Relaxed structures from a DFT study of Ni on Al's site in ScAl7N8 (Cm)

They can include metastable forms and reference structures, such as a clean host or a free molecule. Learned potentials proposed many of the starting structures, and made any amorphous part.

A periodic cell (Al27N32NiSc4, charge -2, atomic moments summing to 0.9 μB), relaxed in r2SCAN:
64
Lattice="-5.0116 6.3218 5.4805 5.0116 6.3218 -5.4805 -5.0257 6.3218 -5.484" pbc="T T T"
Al 0.053 11.026 -8.191
N -0.616 9.461 -7.424
Al -2.491 9.464 -7.324
Al -2.42 12.635 -7.304
N -0.512 12.635 -7.307
Sc 0.004 9.374 -5.476
Al -4.954 9.463 -5.464
N -3.018 9.473 -5.477
N 2.096 9.453 -5.476
N -2.914 12.635 -5.475
Al -4.955 15.805 -5.466
N -3.021 15.797 -5.477
Sc -4.993 12.633 -5.439
Ni 0.372 6.298 -5.236
Al -2.426 11.049 -4.551
Al -2.425 14.222 -4.551
Al -2.476 7.846 -4.543
Al 2.611 7.903 -4.521
N -5.54 8.01 -4.464
N -5.586 10.93 -4.528
N -0.547 11.124 -4.536
N -5.585 14.337 -4.529
N -5.538 17.259 -4.464
N -0.652 7.839 -4.413
Al -4.98 11.055 -2.751
Al 0.063 11.06 -2.77
Al -4.981 14.216 -2.754
N -3.068 4.722 -2.692
N 1.974 4.744 -2.711
Al 0.05 4.769 -2.73
Al -4.959 7.921 -2.711
N -3.066 7.902 -2.696
Al 0.052 7.854 -2.737
N 1.975 7.882 -2.709
N -3.05 11.029 -2.747
N -3.051 14.236 -2.746
N -5.575 12.636 -2.039
N -0.582 12.635 -2.032
N -0.593 6.314 -1.878
N -5.627 9.486 -1.944
Al -2.472 12.632 -1.876
Al -2.41 3.147 -1.823
N -0.496 3.136 -1.815
Al -2.476 6.312 -1.827
Al -7.502 9.483 -1.842
Al -2.407 9.475 -1.825
N -0.494 9.487 -1.819
Al -7.415 12.635 -1.829
Al -4.958 6.316 0.017
N -3.006 6.311 0.025
N -2.91 9.488 0.003
Sc -5 9.586 0.001
N -8.037 12.634 -0.025
N -2.654 12.632 -0.009
Sc -0.114 12.634 -0.032
Al -2.439 4.704 0.94
N -5.557 7.831 0.943
Al -2.437 7.917 0.94
Al -7.492 11.1 0.941
Al -2.398 11.039 0.956
N -5.669 11.104 1.078
N -3.057 4.729 2.742
Al -4.949 7.888 2.71
N -3.057 7.897 2.741

A periodic cell (Al55N64NiSc8, charge -1, atomic moments summing to 1.8 μB), relaxed in r2SCAN:
128
Lattice="-10.0372 -6.3218 -0.0035 10.0372 -6.3218 0.0035 0.0141 -6.3218 10.9645" pbc="T T T"
N -2.946 -9.481 0.001
Al 0.036 -9.491 0.032
N 1.98 -9.487 0.013
Sc -5.025 -9.441 0.001
N -2.88 -6.322 0.013
Sc -0.066 -6.322 0
Al 5.042 -6.322 0.036
N 6.997 -6.322 0.018
Sc -5.025 -3.203 0.001
N -2.945 -3.163 0.001
Al 0.035 -3.152 0.032
N 1.98 -3.157 0.013
Al -2.474 -11.046 0.941
Al -2.462 -7.908 0.946
Al 2.544 -7.889 0.937
Al 7.563 -7.919 0.945
Al 2.543 -4.755 0.937
Al -2.462 -4.736 0.945
Al 2.56 -11.083 0.955
N -0.589 -10.979 0.99
N -0.568 -8.016 1.001
Al -7.478 -7.883 0.951
N 4.431 -7.817 0.982
N 4.431 -4.826 0.981
N -0.568 -4.627 1.001
N -0.589 -1.664 0.99
N -5.632 -7.86 1.059
N -5.632 -4.784 1.059
Al -4.995 -11.073 2.741
Al -10.015 -7.916 2.747
Al 0.041 -7.928 2.749
Al 5.042 -7.893 2.744
Al 0.04 -4.715 2.749
N -3.083 -11.076 2.755
N 1.922 -11.054 2.767
Al 0.023 -11.048 2.75
N -8.115 -7.912 2.763
Al -4.982 -7.875 2.758
N -3.07 -7.886 2.765
N 1.949 -7.923 2.76
N 6.955 -7.89 2.758
Al -4.981 -4.769 2.758
N -3.07 -4.759 2.765
N 1.949 -4.721 2.76
N -0.63 -9.487 3.549
N 4.398 -6.322 3.544
N -0.63 -3.157 3.549
Al 2.509 -12.644 3.647
Al -2.513 -9.48 3.64
Al 7.524 -9.486 3.644
N -5.645 -6.322 3.574
Al 2.514 -6.322 3.637
Al -2.45 -12.644 3.658
N -0.535 -12.643 3.666
Al -7.45 -9.473 3.657
N -5.535 -9.481 3.673
Al 2.587 -9.493 3.66
N 4.502 -9.485 3.676
Al -2.429 -6.322 3.657
N -0.508 -6.322 3.66
N -2.95 -12.644 5.483
Al 0.034 -12.644 5.511
N 1.984 -12.644 5.504
Sc 5.023 -12.643 5.497
N -7.972 -9.476 5.479
Al -4.979 -9.475 5.503
N -3.025 -9.478 5.498
Sc -0.003 -9.481 5.479
N 2.065 -9.49 5.483
Al 5.058 -9.49 5.506
N 7.012 -9.487 5.502
Sc 10.035 -9.484 5.482
N -2.941 -6.322 5.484
Al 0.041 -6.322 5.509
N 1.995 -6.322 5.497
Sc 5.011 -6.322 5.486
Al -2.462 -14.211 6.428
Al 2.559 -14.237 6.432
Al -2.462 -11.076 6.428
Al 2.558 -11.05 6.432
Al 7.577 -11.078 6.434
Al -7.475 -11.043 6.422
N -5.597 -10.951 6.442
N 4.441 -8.015 6.444
Al -2.46 -7.887 6.43
Al 2.562 -7.922 6.425
N -0.578 -14.133 6.467
N -0.578 -11.154 6.466
N 4.441 -10.97 6.477
N -5.596 -7.995 6.474
N -0.579 -7.806 6.469
N -0.579 -4.837 6.469
N -3.067 -14.243 8.231
Al 0.04 -14.207 8.228
N 1.947 -14.214 8.241
N -8.105 -11.074 8.225
Al 0.04 -11.08 8.228
N 1.947 -11.074 8.241
N 6.96 -11.051 8.244
Al -4.982 -11.047 8.204
N -3.067 -11.045 8.232
Al 5.048 -11.041 8.241
Al -4.989 -7.925 8.238
N -3.077 -7.915 8.24
Al 0.034 -7.884 8.228
N 1.932 -7.893 8.229
Al 5.056 -7.919 8.206
Al 0.034 -4.76 8.228
N -5.561 -12.644 8.972
N -0.605 -12.644 9.004
N -5.642 -9.49 9.017
N 4.395 -9.476 9.021
N -0.624 -6.322 9.025
Al -2.434 -15.8 9.143
N -0.515 -15.807 9.145
Al 2.517 -15.814 9.124
Al -7.433 -12.644 9.114
Al -2.5 -12.644 9.127
Al 2.576 -12.644 9.147
Al 7.53 -12.644 9.13
Al -2.434 -9.487 9.143
N -0.515 -9.48 9.146
Al 2.517 -9.474 9.124
N 4.497 -12.644 9.151
N -7.95 -12.644 10.949
Ni -4.989 -12.644 10.917
N 2.05 -12.644 10.964
Sc 0.016 -6.322 10.959

A periodic cell (Al55N64NiSc8, charge +1, atomic moments summing to 1.8 μB), relaxed in r2SCAN:
128
Lattice="-10.0372 -6.3218 -0.0035 10.0372 -6.3218 0.0035 0.0141 -6.3218 10.9645" pbc="T T T"
N -2.953 -9.487 -0.001
Al 0.026 -9.481 0.025
N 1.99 -9.482 0.022
Ni -5.093 -6.324 0.006
N -3.088 -6.325 0.004
N 2.093 -6.322 0.004
Al 5.064 -6.322 0.026
N 7.014 -6.322 0.02
N -2.954 -3.159 -0.001
Al 0.025 -3.163 0.025
N 1.99 -3.161 0.024
Al -2.461 -11.054 0.945
Al 7.575 -7.912 0.949
Al 2.53 -11.074 0.957
N -0.573 -10.972 0.986
N -0.602 -7.978 0.98
Al -7.507 -7.891 0.954
Al -2.487 -7.942 0.962
Al 2.573 -7.89 0.951
N -5.603 -7.817 1.031
N 4.454 -7.816 0.984
N -5.605 -4.827 1.031
Al 2.573 -4.755 0.952
N 4.454 -4.828 0.984
Al -2.49 -4.704 0.961
N -0.603 -4.668 0.978
N -0.573 -1.672 0.985
Al -4.975 -11.082 2.745
Al -10.004 -7.919 2.747
Al 0.032 -7.915 2.749
Al 5.062 -7.884 2.748
Al 0.031 -4.73 2.749
N -3.067 -11.078 2.756
N 1.946 -11.051 2.762
Al 0.033 -11.046 2.751
N -8.091 -7.915 2.758
Al -4.966 -7.881 2.79
N -3.072 -7.889 2.765
N 1.941 -7.917 2.751
N 6.97 -7.888 2.76
Al -4.967 -4.763 2.789
N -3.072 -4.756 2.764
N 1.941 -4.728 2.752
N -0.617 -9.481 3.54
N 4.399 -6.322 3.54
N -0.617 -3.163 3.539
Al -2.498 -9.488 3.645
Al 7.539 -9.478 3.648
N -5.639 -6.322 3.559
Al 2.514 -6.322 3.64
Al -2.43 -12.644 3.661
N -0.51 -12.644 3.667
Al 2.513 -12.643 3.653
Al -7.451 -9.487 3.657
N -5.532 -9.485 3.662
Al 2.586 -9.479 3.66
N 4.505 -9.481 3.665
Al -2.425 -6.322 3.666
N -0.514 -6.322 3.666
N -2.946 -12.644 5.482
Al 0.046 -12.644 5.517
N 1.998 -12.644 5.503
Sc 5.024 -12.643 5.501
N -7.964 -9.482 5.478
Al -4.971 -9.478 5.51
N -3.018 -9.481 5.496
Sc 0.004 -9.484 5.481
N 2.074 -9.484 5.481
Al 5.066 -9.487 5.513
N 7.019 -9.484 5.499
Sc 10.041 -9.481 5.484
N -2.942 -6.322 5.482
Al 0.048 -6.322 5.514
N 2 -6.322 5.497
Sc 5.018 -6.322 5.48
Al -2.454 -14.212 6.419
Al 2.558 -14.239 6.432
Al -2.454 -11.076 6.419
Al 7.585 -11.079 6.432
Al -7.476 -11.047 6.419
Al 2.558 -11.048 6.432
Al -2.452 -7.886 6.428
Al 2.562 -7.918 6.423
N -0.573 -14.129 6.478
N -0.573 -11.159 6.478
N -5.593 -10.964 6.462
N 4.443 -10.967 6.48
N -5.594 -7.998 6.476
N 4.444 -8.001 6.466
N -0.568 -7.809 6.473
N -0.568 -4.834 6.472
N -3.069 -14.249 8.23
Al 0.034 -14.207 8.236
N 1.945 -14.205 8.247
Al -9.995 -11.082 8.227
N -8.082 -11.076 8.236
Al 0.034 -11.08 8.236
N 1.944 -11.081 8.247
Al -4.966 -11.013 8.207
N -3.069 -11.039 8.231
Al 5.067 -11.048 8.235
N 6.975 -11.048 8.243
Al 5.071 -7.951 8.211
Al -4.97 -7.917 8.231
N -3.061 -7.917 8.24
Al 0.043 -7.883 8.23
N 1.956 -7.889 8.24
N -5.636 -9.478 9.029
N 4.401 -9.486 9.033
N -0.609 -6.321 9.035
Al -2.422 -15.809 9.139
N -0.507 -15.806 9.147
Al 2.517 -15.8 9.124
Al -7.453 -12.643 9.121
N -5.516 -12.642 9.068
Al -2.534 -12.644 9.085
N -0.647 -12.644 9.05
Al 2.604 -12.644 9.139
N 4.517 -12.643 9.145
Al 7.541 -12.644 9.129
Al -2.422 -9.478 9.139
N -0.507 -9.481 9.146
Al 2.516 -9.487 9.125
Sc -5.005 -15.798 10.955
Sc -10.015 -12.643 10.956
N -7.92 -12.644 10.954
Sc 0.05 -12.645 10.96
Sc -5.006 -9.491 10.955

A periodic cell (Al55N64NiSc8, charge +3), relaxed in r2SCAN:
128
Lattice="-10.0372 -6.3218 -0.0035 10.0372 -6.3218 0.0035 0.0141 -6.3218 10.9645" pbc="T T T"
N -2.982 -9.491 0.011
Al 0.061 -9.469 0.017
N 1.987 -9.464 0.011
Sc 0.077 -6.348 0.004
N 2.131 -6.309 0.005
Al 5.09 -6.288 0.015
N 7.078 -6.329 0.013
Sc -5.006 -3.189 0.004
N -2.9 -3.163 0.009
N 1.99 -3.178 0
Sc -5.037 -9.251 0.053
N -2.943 -6.417 0.069
N -4.176 -6.892 0.237
Al -8.146 -7.915 0.937
Al 2.601 -7.88 0.946
Al 7.635 -7.909 0.941
Al 2.616 -4.749 0.938
N 4.513 -4.719 0.938
Al -2.472 -11.055 0.95
Al 2.47 -11.013 0.994
N -0.578 -10.937 1
Al -2.348 -8.06 1.028
N -0.522 -8.006 1.011
N 4.489 -7.799 0.963
Al -2.415 -4.663 1.001
N -0.568 -4.681 0.979
N -0.366 -1.656 0.96
N -5.714 -4.803 1.053
Al -4.949 -11.087 2.72
Al 5.087 -7.889 2.729
N 7.015 -7.899 2.738
N -3.073 -4.78 2.748
Al 0.072 -4.734 2.747
N 1.977 -4.723 2.736
Al -0.009 -14.239 2.827
N -3.053 -11.085 2.761
N 1.919 -11.054 2.786
Al 0.023 -11.045 2.772
N -8.109 -7.917 2.776
N -3.025 -7.918 2.783
Al 0.088 -7.928 2.774
N 1.984 -7.92 2.753
Al -4.975 -4.777 2.756
Al -4.827 -7.89 3.088
N -5.638 -6.353 3.532
N 4.427 -6.317 3.514
N -0.627 -3.185 3.534
Al 2.5 -12.642 3.65
N -5.529 -9.489 3.641
N -0.604 -9.479 3.562
Al 2.541 -6.323 3.632
Al -2.437 -12.652 3.674
N -0.524 -12.641 3.684
Al -7.455 -9.49 3.652
Al -2.461 -9.535 3.683
Al 2.601 -9.483 3.666
N 4.527 -9.495 3.654
Al 7.53 -9.493 3.655
Al -2.384 -6.308 3.681
N -0.488 -6.324 3.655
N -2.958 -12.652 5.488
Al 0.05 -12.644 5.532
N 2.013 -12.64 5.504
Sc 4.992 -12.601 5.538
N -7.959 -9.473 5.463
Al -4.971 -9.493 5.549
N -3.032 -9.494 5.505
Sc 0.02 -9.493 5.496
N 2.085 -9.488 5.477
Al 5.068 -9.479 5.513
N 7.014 -9.485 5.496
N -2.973 -6.325 5.47
Al 0.06 -6.324 5.506
N 2.012 -6.32 5.487
Sc 5.006 -6.327 5.474
Sc 0.002 -3.162 5.479
Al -2.459 -14.219 6.42
Al 2.564 -14.239 6.432
Al -2.462 -11.089 6.426
Al 7.573 -11.077 6.423
Al -7.486 -11.04 6.407
Al 2.564 -11.039 6.439
Al -2.464 -7.888 6.418
Al 2.56 -7.924 6.409
N -0.586 -7.81 6.444
N -0.586 -4.837 6.443
N -0.574 -14.135 6.482
N -0.581 -11.166 6.485
N -5.604 -10.97 6.461
N 4.445 -10.935 6.515
N -5.583 -7.99 6.47
N 4.441 -8.004 6.467
N -3.083 -14.236 8.247
Al 0.056 -14.214 8.233
N 1.96 -14.203 8.245
Al 0.06 -11.09 8.227
N -8.129 -11.047 8.209
Al -4.999 -11.032 8.217
N 6.977 -11.041 8.24
Al -4.97 -7.92 8.239
N -3.065 -7.927 8.232
Al 0.016 -7.902 8.197
N 1.914 -7.923 8.212
Al 5.05 -7.927 8.212
Al 0.012 -4.733 8.195
N -3.09 -11.065 8.254
N 1.964 -11.079 8.251
Al 5.077 -11.027 8.27
Al -2.451 -12.652 9.011
Al -7.556 -12.647 9.015
N -5.678 -12.648 8.976
N -5.628 -9.483 9.041
N -0.615 -6.32 8.98
Al -2.435 -15.808 9.142
Al 2.522 -15.8 9.119
N -0.604 -12.647 9.054
Al 2.629 -12.643 9.137
N 4.542 -12.636 9.146
Al 7.535 -12.646 9.095
Al -2.432 -9.488 9.123
N -0.524 -9.497 9.119
Al 2.53 -9.484 9.11
N 4.434 -9.462 9.113
N -0.522 -15.8 9.156
Sc -0.045 -18.864 10.889
N -7.895 -12.637 10.938
Ni -5.682 -12.619 10.884
Al 0.011 -9.553 10.926

A periodic cell (Al55N64NiSc8, charge -3), relaxed in r2SCAN:
128
Lattice="-10.0372 -6.3218 -0.0035 10.0372 -6.3218 0.0035 0.0141 -6.3218 10.9645" pbc="T T T"
Al 0.009 -9.492 0.037
N 1.957 -9.495 0.006
Sc -0.221 -6.319 -0.001
N 1.98 -6.315 0.003
Al 5.021 -6.304 0.033
N 6.985 -6.328 0.016
Sc -5.048 -3.252 0.001
N -2.953 -3.153 0.004
Al 0.013 -3.15 0.03
Ni -4.545 -6.618 0.345
Al -2.477 -11.056 0.941
Al 2.569 -11.11 0.935
Al -7.553 -7.876 0.941
Al -2.534 -7.897 0.926
Al 2.519 -7.885 0.922
Al 7.543 -7.917 0.942
Al 2.533 -4.741 0.917
N -0.593 -10.991 1.001
N -0.581 -8.041 1.022
N 4.416 -7.813 0.968
N -5.652 -4.795 1.044
N 4.428 -4.792 0.96
Al -2.45 -4.707 0.956
N -0.552 -4.588 1.036
N -0.61 -1.659 0.995
N -5.779 -7.892 1.111
Al -5.011 -11.053 2.721
Al 0.035 -7.933 2.747
Al 5.025 -7.897 2.731
Al -4.964 -7.837 2.716
Al -4.981 -4.799 2.714
N -3.091 -11.077 2.756
Al 0.024 -11.056 2.751
N 1.916 -11.063 2.766
N -8.161 -7.91 2.781
N -3.043 -7.902 2.812
N 1.948 -7.923 2.763
N 6.943 -7.891 2.76
Al 10.032 -7.916 2.761
N -3.062 -4.756 2.778
Al 0.053 -4.708 2.76
N 1.958 -4.715 2.765
N 4.402 -6.317 3.541
Al 2.508 -12.65 3.639
Al -7.438 -9.459 3.644
Al -2.504 -9.489 3.649
N -0.619 -9.497 3.561
Al 2.594 -9.502 3.644
Al 7.514 -9.487 3.649
N -5.652 -6.317 3.593
Al 2.519 -6.32 3.635
N -0.642 -3.157 3.564
Al -2.469 -12.642 3.657
N -0.556 -12.641 3.67
N -5.528 -9.464 3.672
N 4.506 -9.494 3.669
Al -2.421 -6.327 3.658
N -0.498 -6.32 3.671
N -2.964 -12.645 5.483
Al 0.026 -12.644 5.505
N 1.974 -12.643 5.503
Sc 5.034 -12.642 5.494
N -7.964 -9.477 5.474
Al -4.978 -9.463 5.491
N -3.022 -9.48 5.504
Sc 0.008 -9.479 5.481
N 2.075 -9.488 5.476
Al 5.052 -9.5 5.498
N 7.007 -9.492 5.503
N -2.932 -6.321 5.487
Al 0.048 -6.323 5.514
N 2.003 -6.322 5.501
Sc 4.993 -6.321 5.501
Sc 0.008 -3.165 5.478
Al -2.472 -14.215 6.423
Al 2.56 -14.235 6.427
N -0.586 -14.139 6.449
Al -2.472 -11.075 6.426
Al 2.559 -11.051 6.428
Al 7.574 -11.078 6.434
Al -7.465 -11.04 6.432
N -5.593 -10.928 6.426
N 4.448 -8.033 6.439
Al -2.465 -7.889 6.431
Al 2.574 -7.925 6.44
N -0.586 -11.15 6.452
N 4.437 -10.978 6.478
N -5.598 -7.985 6.472
N -0.584 -7.806 6.468
N -0.582 -4.837 6.467
N -3.064 -14.25 8.22
Al -4.992 -14.218 8.232
Al 0.042 -14.212 8.212
N 1.945 -14.215 8.229
N -8.122 -11.069 8.221
Al -5.003 -11.063 8.213
Al 0.038 -11.077 8.216
N 1.941 -11.068 8.229
N 6.949 -11.051 8.236
N -3.078 -11.04 8.219
Al -5.007 -7.926 8.244
N -3.091 -7.918 8.238
Al 0.025 -7.886 8.231
N 1.912 -7.901 8.227
Al 0.03 -4.761 8.229
Al 5.032 -11.031 8.251
N -5.609 -12.638 8.883
N -0.59 -12.646 8.946
N -5.66 -9.49 9.007
N 4.38 -9.473 9.019
N -0.652 -6.322 9.009
Al -2.431 -15.804 9.142
N -0.515 -15.806 9.13
Al 2.503 -15.816 9.124
Al -7.415 -12.645 9.127
Al -2.502 -12.64 9.102
N 4.474 -12.641 9.146
Al 7.508 -12.644 9.125
Al -2.453 -9.494 9.147
N -0.538 -9.483 9.137
Al 2.511 -9.471 9.13
Al 2.54 -12.641 9.161
N -8.022 -12.642 10.933
N -2.587 -12.586 10.944
N -2.876 -15.848 10.952
Sc -4.97 -15.637 10.958
Sc 10.015 -12.642 10.951
N 1.943 -9.476 10.961

A periodic cell (Al55N64NiSc8, charge -2, atomic moments summing to 1 μB), relaxed in r2SCAN:
128
Lattice="-10.0372 -6.3218 -0.0035 10.0372 -6.3218 0.0035 0.0141 -6.3218 10.9645" pbc="T T T"
N -2.922 -9.492 0.003
Al 0.037 -9.497 0.034
N 1.971 -9.489 0.007
N -2.692 -6.324 0.032
Sc -0.153 -6.321 0.005
N 1.998 -6.315 0.002
Al 5.028 -6.308 0.035
N 6.99 -6.323 0.018
Sc -5.044 -3.215 0.002
N -2.949 -3.162 0.005
Al 0.027 -3.149 0.033
N 1.956 -3.149 0.006
Al -2.478 -11.05 0.944
Al 2.579 -11.093 0.941
Al -7.492 -7.875 0.946
Al -2.439 -7.929 0.948
Al 2.527 -7.883 0.933
Al 7.552 -7.92 0.947
Al 2.534 -4.745 0.93
N -0.593 -10.983 0.997
N -0.544 -8.042 1.024
N 4.418 -7.803 0.98
N -5.636 -4.772 1.038
N 4.426 -4.806 0.973
Al -2.451 -4.723 0.956
N -0.554 -4.602 1.022
N -0.602 -1.663 0.996
N -5.677 -7.886 1.088
Al -5.003 -11.064 2.73
Al 5.033 -7.89 2.739
Al -4.99 -4.771 2.727
N -3.087 -11.074 2.757
N 1.924 -11.054 2.768
Al 0.028 -11.048 2.751
N -8.126 -7.91 2.772
Al -4.989 -7.873 2.753
N -3.071 -7.889 2.765
Al 0.051 -7.93 2.761
N 1.953 -7.92 2.771
N 6.948 -7.89 2.762
N -3.072 -4.759 2.768
Al 0.047 -4.713 2.758
N 1.952 -4.718 2.768
Al 0.017 -1.595 2.753
N 4.4 -6.316 3.546
Al 2.51 -12.642 3.643
Al -2.514 -9.482 3.644
N -0.629 -9.488 3.559
Al 7.518 -9.487 3.646
N -5.645 -6.317 3.575
Al 2.52 -6.318 3.641
N -0.635 -3.157 3.557
Al -2.454 -12.642 3.656
N -0.539 -12.641 3.667
Al -7.449 -9.469 3.656
N -5.537 -9.48 3.683
Al 2.594 -9.494 3.656
N 4.506 -9.482 3.68
Al -2.431 -6.323 3.656
N -0.509 -6.322 3.669
N -2.957 -12.644 5.482
Al 0.031 -12.643 5.508
N 1.982 -12.641 5.503
Sc 5.026 -12.64 5.492
N -7.969 -9.478 5.481
Al -4.982 -9.472 5.507
N -3.027 -9.479 5.503
Sc 0.003 -9.481 5.485
N 2.072 -9.484 5.484
Al 5.056 -9.488 5.511
N 7.012 -9.489 5.503
Sc 10.037 -9.486 5.486
N -2.94 -6.324 5.484
Al 0.043 -6.323 5.516
N 1.999 -6.321 5.502
Sc 5.003 -6.322 5.496
Al -2.467 -14.213 6.426
Al 2.557 -14.234 6.431
Al -2.47 -11.079 6.433
Al 7.572 -11.079 6.436
Al -7.475 -11.042 6.433
Al 2.559 -11.049 6.431
N -5.597 -10.946 6.446
Al -2.466 -7.889 6.434
Al 2.571 -7.92 6.441
N -0.582 -14.134 6.458
N -0.586 -11.153 6.462
N 4.44 -10.975 6.475
N -5.598 -7.987 6.472
N 4.449 -8.015 6.461
N -0.585 -7.807 6.472
N -0.584 -4.838 6.471
N -3.063 -14.247 8.225
Al 0.04 -14.208 8.221
N 1.942 -14.213 8.233
N -8.12 -11.067 8.226
N -3.079 -11.053 8.238
Al 0.037 -11.078 8.223
N 1.938 -11.069 8.233
Al -5.003 -11.049 8.221
Al 5.036 -11.037 8.245
N 6.952 -11.049 8.243
Al -5.001 -7.922 8.242
N -3.087 -7.919 8.241
Al 0.025 -7.885 8.235
N 1.916 -7.892 8.232
Al 0.026 -4.758 8.233
Al -4.988 -14.222 8.253
N -5.608 -12.629 8.95
N -0.596 -12.644 8.978
N -5.656 -9.484 9.011
N 4.374 -9.481 9.01
N -0.641 -6.321 9.022
Al -2.434 -15.799 9.145
N -0.519 -15.803 9.143
Al 2.508 -15.811 9.123
Al -2.495 -12.659 9.128
Al -7.441 -12.639 9.133
N 4.483 -12.641 9.149
Al 7.516 -12.644 9.128
Al -2.445 -9.493 9.149
N -0.53 -9.485 9.144
Al 2.506 -9.472 9.125
Al 2.553 -12.64 9.155
Sc -4.999 -15.702 10.946
Ni -4.817 -12.81 10.901
N -7.994 -12.643 10.952
Sc 10.031 -12.644 10.963

A periodic cell (Al55N64NiSc8, atomic moments summing to 2.6 μB), relaxed in r2SCAN:
128
Lattice="-10.0372 -6.3218 -0.0035 10.0372 -6.3218 0.0035 0.0141 -6.3218 10.9645" pbc="T T T"
N -2.954 -9.481 0.001
Al 0.033 -9.483 0.03
N 1.985 -9.486 0.016
Ni -4.991 -6.323 0.022
N -2.961 -6.322 0.015
N 2.063 -6.322 0.001
Al 5.051 -6.322 0.029
N 7.008 -6.322 0.019
N -2.954 -3.163 0.001
Al 0.032 -3.16 0.03
N 1.985 -3.158 0.017
Al 2.529 -11.084 0.949
Al -2.47 -11.046 0.946
Al -7.508 -7.882 0.946
Al 2.553 -7.889 0.944
Al 7.567 -7.919 0.95
Al 2.553 -4.755 0.945
N -0.585 -10.968 0.992
N -0.576 -8 0.993
Al -2.46 -7.92 0.951
N -5.628 -7.821 1.024
N 4.44 -7.817 0.984
N -5.628 -4.824 1.024
N 4.44 -4.827 0.984
Al -2.46 -4.723 0.95
N -0.576 -4.644 0.993
N -0.585 -1.675 0.991
Al -4.986 -11.079 2.743
Al -10.011 -7.92 2.748
Al 0.039 -7.922 2.75
Al 5.051 -7.887 2.746
N -3.078 -11.077 2.757
N 1.934 -11.051 2.763
Al 0.026 -11.045 2.752
N -8.103 -7.914 2.76
Al -4.975 -7.877 2.767
N -3.072 -7.887 2.762
N 1.947 -7.919 2.758
N 6.96 -7.889 2.761
Al -4.975 -4.767 2.767
N -3.072 -4.757 2.762
Al 0.038 -4.721 2.75
N 1.946 -4.726 2.759
N -0.624 -9.482 3.548
N 4.397 -6.322 3.542
N -0.624 -3.162 3.548
Al 2.509 -12.643 3.648
Al -2.506 -9.484 3.644
Al 7.531 -9.482 3.647
N -5.643 -6.322 3.56
Al 2.513 -6.322 3.642
Al -2.438 -12.644 3.659
N -0.522 -12.643 3.666
Al -7.453 -9.48 3.656
N -5.535 -9.481 3.663
Al 2.585 -9.485 3.659
N 4.502 -9.485 3.666
Al -2.427 -6.322 3.661
N -0.511 -6.322 3.663
N -2.95 -12.644 5.482
Al 0.038 -12.643 5.514
N 1.991 -12.644 5.503
Sc 5.022 -12.644 5.495
N -7.965 -9.481 5.478
Al -4.978 -9.481 5.51
N -3.026 -9.482 5.498
Sc 0.001 -9.483 5.481
N 2.072 -9.484 5.482
Al 5.059 -9.484 5.513
N 7.011 -9.484 5.502
Sc 10.038 -9.482 5.484
N -2.944 -6.322 5.482
Al 0.043 -6.322 5.512
N 1.996 -6.322 5.499
Sc 5.016 -6.322 5.481
Al -2.459 -14.209 6.426
Al 2.558 -14.239 6.43
Al -2.459 -11.078 6.426
Al 7.58 -11.077 6.431
Al -7.478 -11.047 6.425
Al 2.558 -11.048 6.43
Al -2.458 -7.888 6.428
Al 2.559 -7.919 6.429
N -0.576 -14.131 6.471
N -0.576 -11.156 6.471
N -5.595 -10.965 6.464
N 4.442 -10.968 6.475
N -5.595 -7.997 6.472
N 4.442 -8 6.467
N -0.575 -7.808 6.47
N -0.575 -4.835 6.469
N -3.068 -14.242 8.236
Al 0.04 -14.206 8.23
N 1.948 -14.211 8.24
Al -10.001 -11.08 8.226
N -8.095 -11.075 8.233
Al 0.04 -11.082 8.23
N 1.948 -11.077 8.24
Al -4.975 -11.037 8.221
N -3.068 -11.046 8.236
Al 5.056 -11.044 8.235
N 6.965 -11.049 8.241
Al -4.981 -7.921 8.231
N -3.072 -7.917 8.238
Al 0.036 -7.885 8.229
N 1.942 -7.891 8.237
Al 5.062 -7.928 8.225
N -0.615 -12.644 9.022
N -5.638 -9.482 9.025
N 4.399 -9.483 9.029
N -0.622 -6.322 9.022
Al -2.428 -15.805 9.141
N -0.512 -15.804 9.146
Al 2.515 -15.806 9.124
Al -7.455 -12.644 9.133
N -5.548 -12.644 9.076
Al -2.502 -12.644 9.116
Al 2.587 -12.644 9.143
N 4.506 -12.644 9.146
Al 7.533 -12.644 9.125
Al -2.429 -9.483 9.141
N -0.512 -9.483 9.146
Al 2.515 -9.481 9.124
Sc -5.011 -15.784 10.959
N -7.973 -12.644 10.956
Sc -0.001 -12.644 10.962
Sc 10.026 -12.643 10.964
Sc -5.012 -9.505 10.959
